Relaxed structures from a DFT study of an adlayer of SiF on Si-terminated Mo3Si(110)

They can include metastable forms and reference structures, such as a clean host or a free molecule. Learned potentials proposed many of the starting structures, and made any amorphous part.

A slab (F12Mo48Si36), relaxed in rev-vdW-DF2 with the first 32 atoms held:
96
Lattice="11.9807 0 0 -3.9936 11.2955 0 0 0 25" pbc="T T F"
Si 5.99 0 6
Si 9.984 1.412 6
Si 1.997 2.824 6
Si 5.99 4.236 6
Si -1.997 5.648 6
Si 1.997 7.06 6
Si 5.99 8.472 6
Si -1.997 9.884 6
Mo 0.499 0.706 6.865
Mo 3.494 0.706 6.865
Mo -0.499 3.53 6.865
Mo 8.486 3.53 6.865
Mo 4.493 6.354 6.865
Mo 7.488 6.354 6.865
Mo 0.499 9.178 6.865
Mo 3.494 9.178 6.865
Mo 7.987 0.706 7.729
Mo 5.99 2.118 7.729
Mo 3.994 3.53 7.729
Mo 1.997 4.942 7.729
Mo 0 6.354 7.729
Mo -1.997 7.766 7.729
Mo 7.987 9.178 7.729
Mo 5.99 10.589 7.729
Mo 1.498 2.118 8.594
Mo 10.483 2.118 8.594
Mo 6.489 4.942 8.594
Mo 9.485 4.942 8.594
Mo 2.496 7.766 8.594
Mo 5.491 7.766 8.594
Mo -1.498 10.589 8.594
Mo 1.498 10.589 8.594
Si 0.005 0.004 9.438
Si 3.991 1.409 9.433
Si 7.988 2.795 9.422
Si 0.011 4.273 9.432
Si 3.989 5.656 9.417
Si 7.986 7.053 9.439
Si 4.028 9.917 9.446
Si -0.023 8.456 9.453
Mo 6.531 0.76 10.333
Mo 5.451 3.448 10.33
Mo 2.515 3.629 10.327
Mo -2.541 9.104 10.292
Mo 6.546 9.232 10.288
Mo 9.473 0.679 10.397
Mo 1.422 6.317 10.363
Mo -1.429 6.375 10.403
Mo 0.005 2.167 11.045
Mo 7.982 4.909 11.022
Mo 2.003 9.196 11.04
Mo 2.005 0.72 11.129
Mo 10.009 3.549 11.079
Mo 5.98 6.318 11.127
Mo 3.998 7.776 11.113
Mo 0 10.601 11.154
Mo 3.555 5.093 12.075
Mo 4.383 2.064 12.183
Mo 7.672 2.251 12.213
Mo 8.407 7.59 12.214
Mo 7.546 10.754 12.193
Mo -0.389 7.966 12.273
Mo 4.333 10.345 12.28
Mo 0.412 4.871 12.591
Si 6.048 8.511 12.628
Si -2.082 9.818 12.63
Si 5.996 0.088 12.731
Si 1.997 2.814 12.673
Si 5.934 4.158 12.706
Si 2.008 7.08 12.731
Si 9.802 5.461 12.838
Si 10.11 1.575 12.864
Si 7.091 6.125 13.748
Si 0.85 0.868 13.775
Si 3.087 8.92 13.924
Si 0.777 9.497 13.874
Si 8.108 3.973 14.047
Si 8.05 0.8 14.138
Si -0.251 2.975 14.126
Si 6.112 10.676 14.135
Si 4.001 3.274 14.334
Si -2.324 7.698 14.286
Si 2.321 4.873 14.358
Si -0.447 6.371 14.402
F 1.782 0.404 15.021
F 6.183 6.616 15.002
F 0.08 10.071 15.214
F 3.802 8.481 15.302
F 4.979 3.336 15.625
F 8.34 3.571 15.598
F 2.51 5.824 15.646
F -2.592 8.538 15.632
F 7.605 0.723 15.675
F -0.571 3.311 15.681
F 6.261 10.275 15.677
F 0.058 6.473 15.924

A slab (F12Mo48Si36), relaxed in rev-vdW-DF2 with the first 32 atoms held:
96
Lattice="11.9807 0 0 -3.9936 11.2955 0 0 0 25" pbc="T T F"
Si 5.99 0 6
Si 9.984 1.412 6
Si 1.997 2.824 6
Si 5.99 4.236 6
Si -1.997 5.648 6
Si 1.997 7.06 6
Si 5.99 8.472 6
Si -1.997 9.884 6
Mo 0.499 0.706 6.865
Mo 3.494 0.706 6.865
Mo -0.499 3.53 6.865
Mo 8.486 3.53 6.865
Mo 4.493 6.354 6.865
Mo 7.488 6.354 6.865
Mo 0.499 9.178 6.865
Mo 3.494 9.178 6.865
Mo 7.987 0.706 7.729
Mo 5.99 2.118 7.729
Mo 3.994 3.53 7.729
Mo 1.997 4.942 7.729
Mo 0 6.354 7.729
Mo -1.997 7.766 7.729
Mo 7.987 9.178 7.729
Mo 5.99 10.589 7.729
Mo 1.498 2.118 8.594
Mo 10.483 2.118 8.594
Mo 6.489 4.942 8.594
Mo 9.485 4.942 8.594
Mo 2.496 7.766 8.594
Mo 5.491 7.766 8.594
Mo -1.498 10.589 8.594
Mo 1.498 10.589 8.594
Si 3.99 1.406 9.436
Si 7.985 2.8 9.433
Si 0.012 4.275 9.432
Si 3.989 5.652 9.418
Si 7.986 7.045 9.44
Si 4.021 9.907 9.439
Si -3.986 11.291 9.443
Si -0.028 8.453 9.455
Mo 6.538 0.765 10.33
Mo 5.454 3.442 10.336
Mo 2.516 3.627 10.332
Mo -2.547 9.103 10.296
Mo 6.546 9.23 10.285
Mo 9.466 0.669 10.36
Mo 1.422 6.321 10.366
Mo -1.434 6.37 10.419
Mo 0.012 2.158 11.024
Mo 7.982 4.9 11.04
Mo 1.999 9.197 11.03
Mo 1.998 0.708 11.134
Mo 10.004 3.558 11.076
Mo 5.971 6.312 11.13
Mo 3.993 7.775 11.102
Mo 0 10.6 11.168
Mo 3.557 5.098 12.084
Mo 4.382 2.06 12.187
Mo 8.374 7.58 12.191
Mo 4.37 10.402 12.179
Mo 7.682 2.187 12.286
Mo -0.379 7.99 12.321
Mo 7.493 10.734 12.254
Mo 0.419 4.817 12.515
Si 6.021 8.519 12.624
Si -2.107 9.824 12.635
Si 6.024 0.089 12.724
Si 1.999 2.781 12.682
Si 5.942 4.134 12.713
Si 2.014 7.095 12.725
Si 10.115 1.553 12.757
Si 9.773 5.433 12.907
Si 7.074 6.118 13.744
Si 0.812 0.86 13.801
Si 3.145 8.98 13.854
Si 0.827 9.527 13.876
Si -0.288 2.966 14.062
Si 8.068 3.947 14.105
Si -2.283 7.714 14.191
Si 8.171 0.757 14.288
Si 3.981 3.268 14.337
Si 2.298 4.866 14.323
Si -0.404 6.29 14.309
Si 6.106 10.742 14.299
F 6.152 6.609 14.986
F 1.726 0.4 15.061
F 3.838 8.494 15.229
F 0.128 10.094 15.217
F 7.289 0.601 15.633
F -0.723 3.33 15.584
F 4.939 3.338 15.64
F 2.399 5.821 15.621
F 6.351 9.896 15.645
F 8.192 3.578 15.676
F -2.496 8.336 15.653
F -0.133 6.309 15.889

A slab (F16Mo48Si40), relaxed in rev-vdW-DF2 with the first 32 atoms held:
104
Lattice="11.9807 0 0 -3.9936 11.2955 0 0 0 25" pbc="T T F"
Si 5.99 0 6
Si 9.984 1.412 6
Si 1.997 2.824 6
Si 5.99 4.236 6
Si -1.997 5.648 6
Si 1.997 7.06 6
Si 5.99 8.472 6
Si -1.997 9.884 6
Mo 0.499 0.706 6.865
Mo 3.494 0.706 6.865
Mo -0.499 3.53 6.865
Mo 8.486 3.53 6.865
Mo 4.493 6.354 6.865
Mo 7.488 6.354 6.865
Mo 0.499 9.178 6.865
Mo 3.494 9.178 6.865
Mo 7.987 0.706 7.729
Mo 5.99 2.118 7.729
Mo 3.994 3.53 7.729
Mo 1.997 4.942 7.729
Mo 0 6.354 7.729
Mo -1.997 7.766 7.729
Mo 7.987 9.178 7.729
Mo 5.99 10.589 7.729
Mo 1.498 2.118 8.594
Mo 10.483 2.118 8.594
Mo 6.489 4.942 8.594
Mo 9.485 4.942 8.594
Mo 2.496 7.766 8.594
Mo 5.491 7.766 8.594
Mo -1.498 10.589 8.594
Mo 1.498 10.589 8.594
Si 7.996 2.806 9.425
Si 0.009 4.248 9.434
Si 3.993 5.641 9.446
Si 7.994 7.082 9.431
Si 0.005 8.477 9.441
Si 7.987 11.29 9.423
Si 3.989 1.422 9.457
Si 3.984 9.892 9.463
Mo 6.526 0.796 10.332
Mo 5.454 3.461 10.306
Mo 2.544 3.59 10.347
Mo 1.482 6.271 10.334
Mo -1.444 6.432 10.32
Mo -2.52 9.117 10.349
Mo 6.52 9.265 10.313
Mo 9.449 0.623 10.353
Mo 1.964 0.729 11.102
Mo -0.029 2.122 11.055
Mo 9.979 3.53 11.095
Mo 7.993 4.947 11.057
Mo 5.994 6.361 11.097
Mo 4.015 7.767 11.103
Mo 1.979 9.155 11.131
Mo 0.006 10.619 11.107
Mo 7.65 2.306 12.248
Mo 8.335 7.554 12.236
Mo -0.429 7.84 12.222
Mo 0.338 4.767 12.313
Mo 3.66 5.048 12.317
Mo 4.36 10.473 12.345
Mo 7.629 10.714 12.257
Mo 4.482 1.987 12.425
Si 5.998 0.042 12.638
Si 6.032 4.239 12.621
Si 9.965 5.638 12.629
Si 9.963 1.411 12.697
Si 2.026 2.888 12.679
Si 1.91 6.87 12.717
Si 6.066 8.48 12.659
Si -1.945 9.834 12.675
Si 2.812 0.667 13.529
Si 2.531 8.966 13.576
Si 0.103 3.205 14.244
Si 3.9 6.651 14.224
Si 8.176 9.172 14.157
Si 7.844 0.739 14.27
Si -0.307 0.899 14.287
Si 8.061 3.767 14.302
Si 7.912 6.143 14.318
Si 4.147 3.793 14.429
Si -0.163 6.142 14.362
Si 4.695 8.904 14.445
Si -1.375 8.537 14.597
Si 5.572 1.318 14.745
F 1.735 9.384 14.92
F 2.232 0.586 15.044
F 9.412 3.487 15.222
F 6.556 6.431 15.235
F 3.001 3.433 15.53
F 0.93 6.443 15.53
Si 6.135 3.478 15.643
Si -2.162 6.521 15.615
F 8.636 0.841 15.673
F 7.619 9.087 15.665
F -0.635 9.385 15.746
F 11.377 0.503 15.813
F 0.218 3.656 15.793
F 3.639 6.293 15.783
F 4.735 0.525 15.877
F 4.883 9.322 15.974
F 6.104 3.781 17.218
F -2.024 6.316 17.198

A slab (F16Mo48Si40), relaxed in rev-vdW-DF2 with the first 32 atoms held:
104
Lattice="11.9807 0 0 -3.9936 11.2955 0 0 0 25" pbc="T T F"
Si 5.99 0 6
Si 9.984 1.412 6
Si 1.997 2.824 6
Si 5.99 4.236 6
Si -1.997 5.648 6
Si 1.997 7.06 6
Si 5.99 8.472 6
Si -1.997 9.884 6
Mo 0.499 0.706 6.865
Mo 3.494 0.706 6.865
Mo -0.499 3.53 6.865
Mo 8.486 3.53 6.865
Mo 4.493 6.354 6.865
Mo 7.488 6.354 6.865
Mo 0.499 9.178 6.865
Mo 3.494 9.178 6.865
Mo 7.987 0.706 7.729
Mo 5.99 2.118 7.729
Mo 3.994 3.53 7.729
Mo 1.997 4.942 7.729
Mo 0 6.354 7.729
Mo -1.997 7.766 7.729
Mo 7.987 9.178 7.729
Mo 5.99 10.589 7.729
Mo 1.498 2.118 8.594
Mo 10.483 2.118 8.594
Mo 6.489 4.942 8.594
Mo 9.485 4.942 8.594
Mo 2.496 7.766 8.594
Mo 5.491 7.766 8.594
Mo -1.498 10.589 8.594
Mo 1.498 10.589 8.594
Si 3.978 1.421 9.445
Si 0.005 4.247 9.433
Si 3.989 5.636 9.433
Si 0.016 8.463 9.445
Si 3.985 9.894 9.437
Si -3.985 11.285 9.437
Si 8.002 2.85 9.463
Si 7.972 7.034 9.463
Mo 9.462 0.631 10.315
Mo 6.496 0.786 10.296
Mo 5.46 3.455 10.296
Mo 2.545 3.599 10.346
Mo 1.449 6.285 10.346
Mo -1.466 6.428 10.296
Mo -2.502 9.097 10.296
Mo 6.513 9.253 10.315
Mo 0.015 2.115 11.047
Mo 3.979 7.769 11.047
Mo 2.006 0.722 11.137
Mo 10.016 3.528 11.11
Mo 5.958 6.355 11.11
Mo 1.988 9.162 11.137
Mo 0 10.589 11.072
Mo 7.987 4.942 11.311
Mo 7.649 2.207 12.144
Mo 8.325 7.677 12.144
Mo 4.375 10.471 12.236
Mo 7.605 10.708 12.236
Mo 0.402 4.766 12.26
Mo 3.592 5.118 12.26
Mo 4.434 2.028 12.43
Mo -0.441 7.856 12.43
Si 5.92 4.18 12.636
Si -1.926 5.704 12.636
Si 6.006 0.038 12.651
Si 9.994 1.396 12.671
Si 2.038 2.843 12.692
Si 1.956 7.041 12.692
Si 5.981 8.487 12.671
Si -2.012 9.845 12.651
Si 3.342 0.287 13.81
Si 0.652 9.596 13.81
Si 8.096 3.753 14.027
Si 7.881 6.131 14.029
Si 7.912 0.654 14.231
Si -0.159 0.888 14.238
Si 0.093 3.205 14.193
Si 3.9 6.679 14.193
Si 4.153 8.995 14.239
Si 8.062 9.229 14.231
Si 4.02 3.838 14.384
Si -0.026 6.046 14.385
Si 5.747 1.426 14.789
Si -1.753 8.457 14.789
F 9.384 3.489 15.041
F 6.593 6.394 15.042
F 2.325 0.63 15.051
F 1.669 9.254 15.052
Si 6.109 3.687 15.423
Si -2.114 6.197 15.425
F 2.915 3.51 15.529
F 1.08 6.373 15.529
F 8.827 0.814 15.554
F 7.148 9.07 15.554
F 11.606 0.492 15.782
F 0.134 3.628 15.759
F 3.859 6.256 15.759
F 4.369 9.391 15.782
F 4.935 0.706 16.011
F -0.941 9.177 16.011
F 6.343 4.159 16.937
F 9.633 5.726 16.939

A slab (F16Mo48Si40), relaxed in rev-vdW-DF2 with the first 32 atoms held:
104
Lattice="11.9807 0 0 -3.9936 11.2955 0 0 0 25" pbc="T T F"
Si 5.99 0 6
Si 9.984 1.412 6
Si 1.997 2.824 6
Si 5.99 4.236 6
Si -1.997 5.648 6
Si 1.997 7.06 6
Si 5.99 8.472 6
Si -1.997 9.884 6
Mo 0.499 0.706 6.865
Mo 3.494 0.706 6.865
Mo -0.499 3.53 6.865
Mo 8.486 3.53 6.865
Mo 4.493 6.354 6.865
Mo 7.488 6.354 6.865
Mo 0.499 9.178 6.865
Mo 3.494 9.178 6.865
Mo 7.987 0.706 7.729
Mo 5.99 2.118 7.729
Mo 3.994 3.53 7.729
Mo 1.997 4.942 7.729
Mo 0 6.354 7.729
Mo -1.997 7.766 7.729
Mo 7.987 9.178 7.729
Mo 5.99 10.589 7.729
Mo 1.498 2.118 8.594
Mo 10.483 2.118 8.594
Mo 6.489 4.942 8.594
Mo 9.485 4.942 8.594
Mo 2.496 7.766 8.594
Mo 5.491 7.766 8.594
Mo -1.498 10.589 8.594
Mo 1.498 10.589 8.594
Si 7.989 2.795 9.423
Si 0.009 4.261 9.421
Si 3.981 5.635 9.42
Si 7.978 7.082 9.424
Si 4.011 9.915 9.45
Si -3.98 11.288 9.449
Si 3.99 1.393 9.451
Si 0.003 8.48 9.47
Mo 5.449 3.435 10.317
Mo 2.515 3.615 10.317
Mo 1.449 6.303 10.339
Mo -1.472 6.438 10.293
Mo 6.509 9.255 10.342
Mo 9.478 0.646 10.411
Mo 6.563 0.753 10.381
Mo -2.545 9.095 10.362
Mo -0.01 2.144 11.027
Mo 9.989 3.56 11.043
Mo 7.974 4.932 11.051
Mo 5.972 6.318 11.064
Mo 4.011 7.763 11.052
Mo 2.04 9.17 11.123
Mo -0.014 10.572 11.137
Mo 2.002 0.74 11.169
Mo 4.369 2.043 12.192
Mo 7.687 2.326 12.261
Mo 0.342 4.843 12.27
Mo 3.636 5.085 12.279
Mo 8.264 7.561 12.254
Mo 7.587 10.725 12.299
Mo -0.525 7.892 12.406
Mo 4.429 10.459 12.475
Si 5.994 4.215 12.626
Si 9.928 5.643 12.613
Si 5.945 0.061 12.684
Si 2.01 2.943 12.675
Si 1.963 6.99 12.688
Si 5.936 8.351 12.68
Si -1.986 9.913 12.68
Si 10.164 1.738 12.838
Si 1.159 9.197 13.505
Si 0.91 1.002 13.713
Si -0.083 3.126 14.097
Si 7.587 0.829 14.245
Si 8.18 9.061 14.233
Si 6.189 11.105 14.208
Si 7.791 6.066 14.278
Si 3.82 6.559 14.267
Si 4.176 8.842 14.333
Si 3.983 3.709 14.353
Si 7.845 3.686 14.427
Si -0.183 6.008 14.405
Si 5.092 1.311 14.544
Si -1.558 8.502 14.708
F 1.693 9.33 15.036
F 1.635 0.503 15.075
F 6.482 6.416 15.236
F 2.78 3.428 15.426
F 9.154 3.414 15.399
F 4.191 0.408 15.521
Si -2.216 6.327 15.579
F 0.917 6.361 15.552
F 7.365 8.985 15.634
Si 5.899 3.256 15.664
F -0.108 3.447 15.687
F 10.41 0.116 15.755
F 7.9 0.764 15.824
F 3.674 6.112 15.816
F -0.778 9.23 15.918
F 4.486 9.214 15.872
F 9.8 6.022 17.153
F 5.766 3.347 17.258

A slab (F17Mo48Si41), relaxed in rev-vdW-DF2 with the first 32 atoms held:
106
Lattice="11.9807 0 0 -3.9936 11.2955 0 0 0 25" pbc="T T F"
Si 5.99 0 6
Si 9.984 1.412 6
Si 1.997 2.824 6
Si 5.99 4.236 6
Si -1.997 5.648 6
Si 1.997 7.06 6
Si 5.99 8.472 6
Si -1.997 9.884 6
Mo 0.499 0.706 6.865
Mo 3.494 0.706 6.865
Mo -0.499 3.53 6.865
Mo 8.486 3.53 6.865
Mo 4.493 6.354 6.865
Mo 7.488 6.354 6.865
Mo 0.499 9.178 6.865
Mo 3.494 9.178 6.865
Mo 7.987 0.706 7.729
Mo 5.99 2.118 7.729
Mo 3.994 3.53 7.729
Mo 1.997 4.942 7.729
Mo 0 6.354 7.729
Mo -1.997 7.766 7.729
Mo 7.987 9.178 7.729
Mo 5.99 10.589 7.729
Mo 1.498 2.118 8.594
Mo 10.483 2.118 8.594
Mo 6.489 4.942 8.594
Mo 9.485 4.942 8.594
Mo 2.496 7.766 8.594
Mo 5.491 7.766 8.594
Mo -1.498 10.589 8.594
Mo 1.498 10.589 8.594
Si 3.974 1.426 9.439
Si 0.012 4.256 9.439
Si 0.009 8.46 9.442
Si 3.991 9.886 9.414
Si 7.986 11.273 9.448
Si 7.995 2.844 9.466
Si 3.993 5.649 9.451
Si 7.973 7.031 9.467
Mo 9.449 0.638 10.315
Mo 6.484 0.804 10.29
Mo 5.466 3.458 10.289
Mo -1.468 6.428 10.289
Mo -2.513 9.105 10.295
Mo 6.532 9.22 10.335
Mo 2.536 3.592 10.353
Mo 1.472 6.296 10.372
Mo 0.002 2.105 11.045
Mo 2.003 0.714 11.137
Mo 10.005 3.522 11.105
Mo 5.967 6.38 11.148
Mo 4.004 7.793 11.118
Mo 2.005 9.144 11.106
Mo 0.019 10.592 11.061
Mo 7.98 4.929 11.304
Mo 4.404 10.501 12.06
Mo 7.619 2.194 12.221
Mo 3.584 5.061 12.212
Mo 8.309 7.685 12.162
Mo 0.386 4.794 12.276
Mo 7.557 10.704 12.262
Mo 4.426 2.01 12.369
Mo -0.456 7.862 12.362
Si 5.929 4.183 12.628
Si -1.941 5.705 12.611
Si -2.025 9.854 12.637
Si 2.055 11.282 12.641
Si 9.98 1.415 12.666
Si 2.013 2.843 12.69
Si 1.975 7.061 12.758
Si 5.93 8.533 12.859
Si 0.5 9.758 13.595
Si 3.15 0.403 13.695
Si 8.191 3.749 14.041
Si 7.88 6.113 13.99
Si -0.179 0.925 14.248
Si 0.13 3.242 14.22
Si 8.127 9.255 14.221
Si 7.96 0.512 14.274
Si 4.14 3.731 14.326
Si -0.151 6.103 14.354
Si 3.53 6.359 14.414
Si 5.705 1.441 14.657
Si -1.681 8.476 14.761
F 2.24 0.672 15.03
F 9.521 3.564 15.02
F 6.569 6.262 15.007
Si 4.895 8.154 15.037
F 9.009 1.017 15.44
Si 6.248 3.627 15.421
Si 9.755 6.241 15.426
F 3.116 3.265 15.499
F 0.768 6.574 15.605
F 7.349 9.161 15.645
F 1.957 9.3 15.591
Si 3.453 9.931 15.666
F 11.616 0.537 15.797
F 0.305 3.669 15.773
F 4.946 0.682 15.888
F 3.126 5.842 15.898
F -0.88 9.168 15.996
F 5.378 7.797 16.539
F 6.327 4.102 16.949
F 9.594 5.782 16.952
F 3.63 10.378 17.184

A slab (F17Mo48Si41), relaxed in rev-vdW-DF2 with the first 32 atoms held:
106
Lattice="11.9807 0 0 -3.9936 11.2955 0 0 0 25" pbc="T T F"
Si 5.99 0 6
Si 9.984 1.412 6
Si 1.997 2.824 6
Si 5.99 4.236 6
Si -1.997 5.648 6
Si 1.997 7.06 6
Si 5.99 8.472 6
Si -1.997 9.884 6
Mo 0.499 0.706 6.865
Mo 3.494 0.706 6.865
Mo -0.499 3.53 6.865
Mo 8.486 3.53 6.865
Mo 4.493 6.354 6.865
Mo 7.488 6.354 6.865
Mo 0.499 9.178 6.865
Mo 3.494 9.178 6.865
Mo 7.987 0.706 7.729
Mo 5.99 2.118 7.729
Mo 3.994 3.53 7.729
Mo 1.997 4.942 7.729
Mo 0 6.354 7.729
Mo -1.997 7.766 7.729
Mo 7.987 9.178 7.729
Mo 5.99 10.589 7.729
Mo 1.498 2.118 8.594
Mo 10.483 2.118 8.594
Mo 6.489 4.942 8.594
Mo 9.485 4.942 8.594
Mo 2.496 7.766 8.594
Mo 5.491 7.766 8.594
Mo -1.498 10.589 8.594
Mo 1.498 10.589 8.594
Si 8.01 2.812 9.421
Si 0.011 4.247 9.419
Si 3.983 5.637 9.419
Si 7.965 7.071 9.421
Si 3.987 1.416 9.453
Si 0.006 8.467 9.453
Si 3.999 9.901 9.457
Si 7.982 11.278 9.457
Mo 6.56 0.779 10.335
Mo 5.472 3.444 10.284
Mo 2.535 3.599 10.33
Mo 1.459 6.284 10.331
Mo -1.478 6.439 10.284
Mo -2.566 9.105 10.335
Mo 9.475 0.626 10.391
Mo 6.5 9.257 10.391
Mo 0 10.589 11.046
Mo 0.004 2.111 11.055
Mo 10.008 3.553 11.056
Mo 7.987 4.941 11.082
Mo 5.967 6.33 11.056
Mo 3.99 7.772 11.055
Mo 1.992 0.714 11.156
Mo 2.002 9.169 11.155
Mo 7.733 2.309 12.242
Mo 0.36 4.806 12.243
Mo 3.635 5.077 12.243
Mo 8.243 7.573 12.242
Mo 4.405 2.058 12.34
Mo -0.409 7.825 12.339
Mo 4.394 10.422 12.468
Mo 7.589 10.757 12.468
Si 6.007 4.221 12.605
Si 9.969 5.662 12.605
Si 6.034 0.106 12.651
Si 1.998 2.888 12.681
Si 1.997 6.996 12.681
Si -2.039 9.777 12.652
Si 10.133 1.605 12.779
Si 5.843 8.28 12.778
Si 3.316 0.252 13.558
Si 0.681 9.629 13.558
Si 0.036 3.258 14.177
Si 3.959 6.624 14.177
Si 7.693 0.9 14.271
Si 0.4 0.97 14.335
Si 8.03 3.762 14.289
Si 7.949 6.12 14.29
Si 3.598 8.912 14.334
Si 8.282 8.983 14.271
Si 5.991 10.591 14.253
Si 4.053 3.81 14.363
Si -0.056 6.072 14.363
Si 5.399 1.421 14.711
Si -1.403 8.462 14.711
F 2.219 0.637 14.875
F 1.776 9.245 14.876
F 9.34 3.491 15.273
F 6.638 6.39 15.273
F 2.906 3.47 15.473
F 1.092 6.412 15.472
Si 6.054 3.565 15.582
Si -2.056 6.319 15.583
F 0.083 3.727 15.738
F 3.915 6.155 15.738
F 8.264 1.051 15.777
F 7.714 8.832 15.777
F 5.991 10.588 15.83
F 0.055 0.711 15.892
F 3.94 9.171 15.892
F 4.652 0.667 15.951
F -0.658 9.219 15.95
F 6.026 3.853 17.157
F -2.028 6.033 17.158

A slab (F17Mo48Si41), relaxed in rev-vdW-DF2 with the first 32 atoms held:
106
Lattice="11.9807 0 0 -3.9936 11.2955 0 0 0 25" pbc="T T F"
Si 5.99 0 6
Si 9.984 1.412 6
Si 1.997 2.824 6
Si 5.99 4.236 6
Si -1.997 5.648 6
Si 1.997 7.06 6
Si 5.99 8.472 6
Si -1.997 9.884 6
Mo 0.499 0.706 6.865
Mo 3.494 0.706 6.865
Mo -0.499 3.53 6.865
Mo 8.486 3.53 6.865
Mo 4.493 6.354 6.865
Mo 7.488 6.354 6.865
Mo 0.499 9.178 6.865
Mo 3.494 9.178 6.865
Mo 7.987 0.706 7.729
Mo 5.99 2.118 7.729
Mo 3.994 3.53 7.729
Mo 1.997 4.942 7.729
Mo 0 6.354 7.729
Mo -1.997 7.766 7.729
Mo 7.987 9.178 7.729
Mo 5.99 10.589 7.729
Mo 1.498 2.118 8.594
Mo 10.483 2.118 8.594
Mo 6.489 4.942 8.594
Mo 9.485 4.942 8.594
Mo 2.496 7.766 8.594
Mo 5.491 7.766 8.594
Mo -1.498 10.589 8.594
Mo 1.498 10.589 8.594
Si 3.973 1.413 9.444
Si 8.007 2.812 9.422
Si 0.008 4.24 9.415
Si 3.997 5.656 9.44
Si 7.959 7.064 9.428
Si -0.01 8.447 9.425
Si 7.979 11.283 9.447
Si 4.003 9.875 9.453
Mo 6.553 0.76 10.312
Mo 5.436 3.47 10.274
Mo 1.477 6.269 10.309
Mo -1.474 6.414 10.329
Mo -2.591 9.103 10.325
Mo 9.472 0.57 10.365
Mo 2.535 3.607 10.353
Mo 6.495 9.264 10.396
Mo 0.029 10.58 11.03
Mo 0.015 2.104 11.074
Mo 10.017 3.544 11.066
Mo 7.996 4.957 11.089
Mo 5.994 6.373 11.122
Mo 4.017 7.767 11.141
Mo 2.008 9.146 11.091
Mo 1.99 0.706 11.176
Mo 7.688 2.242 12.121
Mo 0.313 4.843 12.239
Mo 8.391 7.654 12.231
Mo -0.358 7.923 12.174
Mo 4.476 2.019 12.31
Mo 3.617 5.027 12.298
Si 10.034 1.495 12.644
Si 6.034 4.215 12.561
Si 1.96 7.018 12.65
Si -2.045 9.819 12.592
Mo 4.266 10.424 12.596
Mo 7.496 10.735 12.636
Si 1.938 11.285 12.615
Si 2.027 2.917 12.697
Si 9.895 5.631 12.689
Si 5.95 8.339 12.874
Si 3.213 0.347 13.572
Si 8.346 3.895 13.854
Si -0.185 6.393 14.144
Si 0.017 9.499 14.058
Si 7.653 1.096 14.307
Si 0.186 3.404 14.251
Si 0.254 1.071 14.388
Si 4.346 3.789 14.407
Si 3.442 6.511 14.423
Si 3.294 8.973 14.404
Si 8.404 9.251 14.445
Si 5.839 10.549 14.391
Si 9.463 6.941 14.62
Si 5.429 1.557 14.65
F 2.131 0.778 14.895
F 9.571 3.644 14.949
Si 5.721 6.978 14.902
F 1.546 9.363 14.957
Si 6.499 4.734 15.137
F 3.306 3.412 15.6
F 0.442 6.601 15.615
Si -1.562 8.916 15.626
F 8.486 1.345 15.677
F 0.405 3.879 15.776
F 7.528 8.79 15.758
F -0.081 0.795 15.947
F 2.891 6.053 15.87
F 8.637 6.254 15.853
F 4.709 0.988 15.991
F 3.658 9.258 15.954
F 5.829 10.546 15.969
F 5.58 7.414 16.447
F 6.703 4.406 16.703
F -1.594 9.063 17.217

A slab (F17Mo48Si41), relaxed in rev-vdW-DF2 with the first 32 atoms held:
106
Lattice="11.9807 0 0 -3.9936 11.2955 0 0 0 25" pbc="T T F"
Si 5.99 0 6
Si 9.984 1.412 6
Si 1.997 2.824 6
Si 5.99 4.236 6
Si -1.997 5.648 6
Si 1.997 7.06 6
Si 5.99 8.472 6
Si -1.997 9.884 6
Mo 0.499 0.706 6.865
Mo 3.494 0.706 6.865
Mo -0.499 3.53 6.865
Mo 8.486 3.53 6.865
Mo 4.493 6.354 6.865
Mo 7.488 6.354 6.865
Mo 0.499 9.178 6.865
Mo 3.494 9.178 6.865
Mo 7.987 0.706 7.729
Mo 5.99 2.118 7.729
Mo 3.994 3.53 7.729
Mo 1.997 4.942 7.729
Mo 0 6.354 7.729
Mo -1.997 7.766 7.729
Mo 7.987 9.178 7.729
Mo 5.99 10.589 7.729
Mo 1.498 2.118 8.594
Mo 10.483 2.118 8.594
Mo 6.489 4.942 8.594
Mo 9.485 4.942 8.594
Mo 2.496 7.766 8.594
Mo 5.491 7.766 8.594
Mo -1.498 10.589 8.594
Mo 1.498 10.589 8.594
Si 3.983 1.43 9.445
Si 0.012 4.245 9.433
Si 7.962 7.034 9.444
Si 0.01 8.461 9.434
Si 7.978 11.281 9.435
Si 7.999 2.834 9.453
Si 3.999 5.646 9.45
Si 3.987 9.883 9.452
Mo 9.446 0.622 10.325
Mo 6.498 0.778 10.311
Mo 5.468 3.463 10.295
Mo 1.464 6.288 10.345
Mo -1.458 6.427 10.295
Mo -2.528 9.096 10.268
Mo 6.5 9.242 10.348
Mo 2.548 3.606 10.351
Mo -0.001 2.103 11.049
Mo 1.999 0.724 11.107
Mo 10.006 3.514 11.1
Mo 5.98 6.376 11.147
Mo 3.997 7.76 11.107
Mo 1.994 9.13 11.124
Mo 0.015 10.583 11.061
Mo 8.004 4.95 11.229
Mo 8.341 7.681 12.12
Mo 7.633 2.232 12.183
Mo 0.414 4.756 12.261
Mo 3.616 5.101 12.281
Mo 4.33 10.445 12.264
Mo 7.589 10.702 12.272
Mo 4.425 2.028 12.396
Mo -0.444 7.831 12.396
Si 5.953 4.185 12.627
Si -1.898 5.654 12.611
Si -2.006 9.848 12.57
Si 5.968 0.02 12.668
Si 9.96 1.384 12.676
Si 2.03 2.846 12.676
Si 1.938 7.018 12.717
Si 5.983 8.486 12.83
Si 0.335 9.803 13.643
Si 3.034 0.467 13.681
Si 8.038 6.025 13.922
Si 7.859 0.692 14.227
Si 0.11 3.208 14.202
Si 8.051 3.677 14.165
Si 3.487 9.11 14.203
Si 8.208 9.251 14.173
Si -0.256 0.905 14.269
Si 3.726 6.643 14.3
Si 4.071 3.811 14.387
Si -0.021 6.057 14.366
Si 5.612 1.341 14.744
Si -1.716 8.429 14.884
F 2.128 0.701 15.031
F 9.383 3.434 15.124
F 6.75 6.397 15.201
Si 5.71 7.908 15.339
F 2.289 9.392 15.287
Si -2.082 6.154 15.412
F 2.962 3.401 15.506
Si 6.102 3.553 15.522
F 8.675 0.804 15.62
F 0.961 6.507 15.576
F 4.726 9.372 15.6
F 7.159 8.849 15.697
F 11.421 0.463 15.79
F 0.205 3.639 15.765
F 3.398 6.094 15.802
F 4.791 0.629 15.957
F -0.916 9.128 16.115
F 9.612 5.673 16.916
F 5.452 7.47 16.856
F 6.213 3.961 17.07
